Relaxed structures: Fm-3m Au(100) on Pnma LaYO3(100)

6 cells of Au(100) on 1 of LaYO3(100), with [011] along [001]; the film is strained by +0.9% and −2.7% in the plane and +1.3% along its normal. The learned potential PET-MAD placed the film on the substrate, for up to three pairs of terminations. DFT then relaxed up to 6 Å on each side of the interface, with the rest of the substrate held and the rest of the film rigid, and the same atoms of each slab alone.

The interface (Au36La12O36Y12), relaxed in r2SCAN+rVV10:
96
Lattice="5.8676 0 0 0 8.4871 0 0 0 43.2" pbc="T T F"
O 5.118 0.135 6.932
O 5.119 4.106 6.934
O 2.282 2.12 7.399
La 5.817 6.365 7.583
Y 3.102 0.098 7.793
Y 3.101 4.144 7.795
La 0.062 2.122 7.886
O 3.574 6.364 8.004
O 1.266 4.877 8.956
O 1.265 7.856 8.953
O 4.008 0.545 9.665
O 4.009 3.692 9.665
O 0.772 2.121 10.343
La 2.799 6.365 10.429
Y 0.029 0.01 10.747
Y 0.031 4.232 10.748
O 5.147 6.366 11.048
La 3.021 2.121 11.108
O 1.808 4.83 11.951
O 1.808 7.901 11.951
O 4.741 0.587 12.632
O 4.741 3.657 12.632
O 2.17 2.122 13.447
La 0.093 6.365 13.508
Y 2.934 0 13.81
Y 2.934 4.244 13.81
La 5.774 2.122 14.113
O 3.697 6.365 14.174
O 1.126 4.83 14.989
O 1.126 7.901 14.989
O 4.06 0.587 15.67
O 4.06 3.657 15.67
O 0.764 2.122 16.484
La 2.841 6.365 16.546
Y 0 0 16.848
Y 0 4.244 16.848
La 3.027 2.122 17.15
O 5.104 6.365 17.212
O 1.808 4.83 18.026
O 1.808 7.901 18.026
O 4.741 0.587 18.707
O 4.741 3.657 18.707
O 2.21 2.123 19.596
La 0.089 6.365 19.6
Y 2.948 4.245 19.882
Y 2.947 8.486 19.883
La 5.752 2.119 20.216
O 3.684 6.366 20.257
O 1.127 4.819 21.075
O 1.114 7.923 21.061
O 4.181 0.594 21.693
O 4.178 3.656 21.698
O 0.675 2.122 22.556
La 2.921 6.357 22.621
Y 0.078 4.29 22.944
Y 0.076 8.438 22.938
La 2.922 2.12 23.05
O 5.17 6.364 23.156
O 2.137 4.421 23.743
O 2.14 8.306 23.722
Au 1.79 0.661 25.817
Au 4.748 0.699 25.797
Au 1.794 3.514 25.824
Au 4.753 3.481 25.795
Au 4.803 6.333 25.821
Au 1.856 6.332 25.949
Au 0.42 2.088 27.85
Au 3.28 2.089 27.866
Au 0.361 4.917 27.911
Au 3.34 4.916 27.896
Au 0.362 7.748 27.908
Au 3.338 7.75 27.894
Au 4.788 0.691 29.935
Au 4.789 3.484 29.936
Au 1.853 0.666 29.972
Au 1.854 3.51 29.971
Au 1.856 6.332 29.969
Au 4.786 6.332 29.992
Au 0.387 2.087 32.027
Au 3.32 2.087 32.027
Au 0.387 4.916 32.027
Au 3.32 4.916 32.027
Au 0.387 7.745 32.027
Au 3.32 7.745 32.027
Au 1.85 0.665 34.125
Au 4.784 0.665 34.125
Au 1.85 3.494 34.125
Au 4.784 3.494 34.125
Au 1.85 6.323 34.125
Au 4.784 6.323 34.125
Au 0.385 2.081 36.2
Au 3.318 2.081 36.2
Au 0.385 4.91 36.2
Au 3.318 4.91 36.2
Au 0.385 7.739 36.2
Au 3.318 7.739 36.2

The strained slab of Fm-3m Au(100) alone (Au36), relaxed in r2SCAN+rVV10:
36
Lattice="5.8676 0 0 0 8.4871 0 0 0 24" pbc="T T F"
Au 1.847 0.667 6.873
Au 4.78 0.667 6.873
Au 1.844 3.496 6.873
Au 4.779 3.496 6.873
Au 1.845 6.325 6.873
Au 4.779 6.325 6.873
Au 0.378 2.081 8.911
Au 3.312 2.081 8.91
Au 0.377 4.91 8.911
Au 3.311 4.91 8.91
Au 0.378 7.739 8.91
Au 3.312 7.739 8.91
Au 1.843 0.668 10.978
Au 4.777 0.667 10.978
Au 1.843 3.497 10.978
Au 4.776 3.497 10.978
Au 1.843 6.326 10.978
Au 4.777 6.326 10.978
Au 0.375 2.083 13.044
Au 3.309 2.083 13.044
Au 0.375 4.912 13.044
Au 3.309 4.912 13.044
Au 0.375 7.741 13.044
Au 3.309 7.741 13.044
Au 1.839 0.661 15.142
Au 4.772 0.661 15.142
Au 1.839 3.49 15.142
Au 4.772 3.49 15.142
Au 1.839 6.319 15.142
Au 4.772 6.319 15.142
Au 0.373 2.077 17.217
Au 3.307 2.077 17.217
Au 0.373 4.906 17.217
Au 3.307 4.906 17.217
Au 0.373 7.735 17.217
Au 3.307 7.735 17.217
